Relaxed structures from a DFT study of an O vacancy in a stack of amorphous Al2O3 between Ru(0001) electrodes

They can include metastable forms and reference structures, such as a clean host or a free molecule. Learned potentials proposed many of the starting structures, and made any amorphous part.

A periodic cell (Al56O84Ru75), relaxed in HSE06:
215
Lattice="9.7515 0 0 0.3751 9.7442 0 0.039 -0.5959 27.3026" pbc="T T T"
Ru 3.381 0.335 0.042
Ru 6.084 0.966 0.04
Ru 8.619 1.607 0.031
Ru 4.074 2.865 0.044
Ru 4.825 5.413 0.029
Ru 7.586 6.164 0.006
Ru 3.031 7.455 0.007
Ru 5.617 8.137 0.03
Ru 1.535 2.268 0.079
Ru 9.449 4.176 0.062
Ru 2.219 4.909 0.056
Ru 0.41 6.734 0.053
Ru 5.638 2.489 2.049
Ru 6.395 5.074 2.028
Ru 4.507 7.004 2.05
Ru 7.155 7.669 2.047
Ru 9.762 8.324 2.03
Ru 2.64 8.97 2.037
Ru 7.529 0.511 2.057
Ru 0.389 1.159 2.068
Ru 3.017 1.825 2.123
Ru 8.264 3.124 2.076
Ru 3.752 4.397 2.091
Ru 9.028 5.715 2.076
Ru 1.894 6.378 2.057
Ru 5.256 9.627 2.071
Ru 1.118 3.763 2.155
Ru 3.375 0.311 4.187
Ru 6.025 0.97 4.173
Ru 8.647 1.607 4.172
Ru 1.52 2.234 4.226
Ru 4.144 2.912 4.19
Ru 6.764 3.552 4.168
Ru 9.371 4.224 4.197
Ru 2.271 4.859 4.204
Ru 4.892 5.523 4.177
Ru 7.522 6.167 4.182
Ru 0.373 6.812 4.183
Ru 3.035 7.46 4.161
Ru 5.639 8.1 4.159
Ru 8.278 8.75 4.168
Ru 1.143 9.403 4.2
Ru 4.879 -0.124 6.25
Ru 7.504 0.547 6.3
Ru 0.368 1.167 6.339
Ru 5.664 2.45 6.283
Ru 8.292 3.11 6.32
Ru 1.12 3.779 6.343
Ru 3.757 4.448 6.31
Ru 6.386 5.061 6.254
Ru 9.01 5.711 6.33
Ru 1.87 6.38 6.285
Ru 4.509 7.008 6.345
Ru 7.122 7.655 6.324
Ru 9.77 8.323 6.326
Ru 2.63 8.968 6.324
Ru 2.998 1.814 6.359
Ru 3.392 0.275 8.347
Ru 5.937 0.895 8.321
Ru 4.158 2.955 8.298
Ru 6.719 3.576 8.269
Ru 2.272 4.866 8.327
Ru 7.498 6.215 8.317
Ru 2.956 7.429 8.323
Ru 8.252 8.73 8.305
Ru 1.183 9.387 8.333
Ru 8.621 1.551 8.376
Ru 1.512 2.245 8.397
Ru 9.415 4.24 8.396
Ru 4.975 5.429 8.378
Ru 0.371 6.8 8.371
Ru 5.62 8.161 8.351
O 4.776 -0.083 9.854
O 5.972 4.165 9.998
O 8.632 1.209 10.418
Al 2.663 4.022 10.624
Al 7.843 7.36 10.791
O 1.554 2.519 10.98
O 8.865 4.227 10.959
Al 9.519 2.557 11.072
Al 7.054 4.599 11.296
O 7.26 8.931 11.275
O 9.336 6.905 11.52
Al 5.217 -0.004 11.608
O 6.653 6.29 11.678
O 1.83 5.061 11.849
Al 7.851 0.581 11.937
O 3.94 3.669 11.867
Al 9.863 5.375 12.028
O 6.263 1.336 12.211
O 3.882 1.102 12.421
Al 2.323 1.897 12.467
O 9.096 2.046 12.716
O 4.894 8.517 12.74
Al 5.263 2.719 12.771
O 6.821 3.724 12.786
Al 5.66 6.921 13.029
O 1.574 0.478 13.217
Al 3.007 4.685 13.194
O 8.909 9.376 13.319
O 4.248 5.983 13.469
O 9.355 4.723 13.641
Al 3.244 -0.229 13.671
O 2.348 3.041 13.789
Al 9.688 0.815 14.019
Al 8.105 3.407 14.089
O 6.91 7.268 14.298
O 4.858 3.184 14.44
Al 8.444 8.195 14.516
O 2.164 5.447 14.614
O 3.212 8.242 14.944
O 8.474 1.848 15.032
O 9.842 7.21 15.047
Al 0.457 5.437 15.055
O 3.655 0.79 15.161
Al 3.505 6.462 15.195
Al 3.307 2.563 15.251
O 7.276 4.204 15.497
O 0.43 -0.019 15.578
Al 5.506 4.165 15.909
O 5.128 6 15.868
Al 6.419 7.311 16.043
O 7.762 8.956 15.969
Al 1.147 8.053 16.245
Al 7.63 0.961 16.4
O 1.875 2.321 16.415
Al 3.746 9.289 16.359
O 9.674 4.817 16.531
O 3.867 3.684 16.592
O 2.475 6.836 16.784
Al 0.786 1.1 16.936
O 6.184 1.713 16.92
O 5.198 8.434 16.877
Al 8.054 4.667 17.123
O 7.483 6.523 17.354
O 1.969 -0.227 17.552
O 8.95 1.27 17.694
O 6.224 4.188 17.709
Al 2.68 3.075 17.817
O 10.018 8.079 17.807
Al 5.733 2.477 18.419
Al 2.917 6.225 18.366
Al 8.466 7.587 18.455
Al 5.487 8.01 18.545
O 3.911 1.943 18.61
O 4.684 6.425 18.684
O 8.573 4.039 18.863
O 2.534 4.588 18.856
O 1.12 2.488 18.956
O 7.099 8.603 18.972
Al 5.711 5.094 19.129
Al 1.387 8.785 19.071
Al 8.892 2.207 19.29
O 6.991 1.656 19.535
O 2.42 7.416 19.556
O 4.736 9.066 19.672
O 5.308 3.603 19.946
O 8.932 6.849 20.014
Al 1.639 3.703 20.141
Al 6.184 0.156 20.177
Al 3.463 1.288 20.189
O 9.865 9.175 20.229
Al 8.607 5.129 20.331
O 2.126 0.095 20.449
O 6.715 5.724 20.399
Al 3.479 8.216 20.764
O 9.491 1.784 21.148
O 2.777 2.746 21.104
O 4.873 1.012 21.24
O 0.663 4.742 21.172
Al 6.323 3.591 21.354
O 8.04 3.835 21.357
Al 8.735 8.195 21.39
O 6.938 -0.398 21.648
Al 0.677 0.295 21.632
O 4.738 7.227 21.648
Al 6.222 6.332 22.062
O 2.561 8.061 22.339
Al 8.542 2.485 22.472
O 7.886 6.852 22.47
O 6.713 2.327 22.618
O 5.757 4.678 22.664
O 9.919 8.749 22.658
Al 5.73 0.849 22.784
Al 2.879 2.542 22.844
Al 0.73 4.721 22.956
O 1.819 1.129 23.051
Al 4.006 7.521 23.275
O 4.442 2.205 23.564
O 9.256 3.701 23.626
O 2.285 4.068 23.565
Al 1.36 7.754 23.654
O 0.405 6.253 23.752
O 8.763 1.382 23.973
Al 5.678 3.421 24.005
O 5.675 7.134 23.958
O 4.23 9.159 24.032
Al 8.473 6.68 24.13
O 6.325 0.123 24.312
O 2.932 6.623 24.358
Al 2.367 0.275 24.504
Al 8.036 0.094 24.889
Al 2.96 4.988 25.003
O 1.541 8.87 25.042
Al 8.672 2.83 25.096
O 4.766 4.644 25.076
O 7.572 5.586 25.143
O 8.541 8.111 25.12
Al 5.613 8.706 25.083
O 6.884 2.994 25.212
Al 5.891 6.043 25.33
O 2.898 1.239 25.883
Ru 6.81 2.943 27.29
Ru 8.318 8.154 27.261
Ru 1.212 8.809 27.255
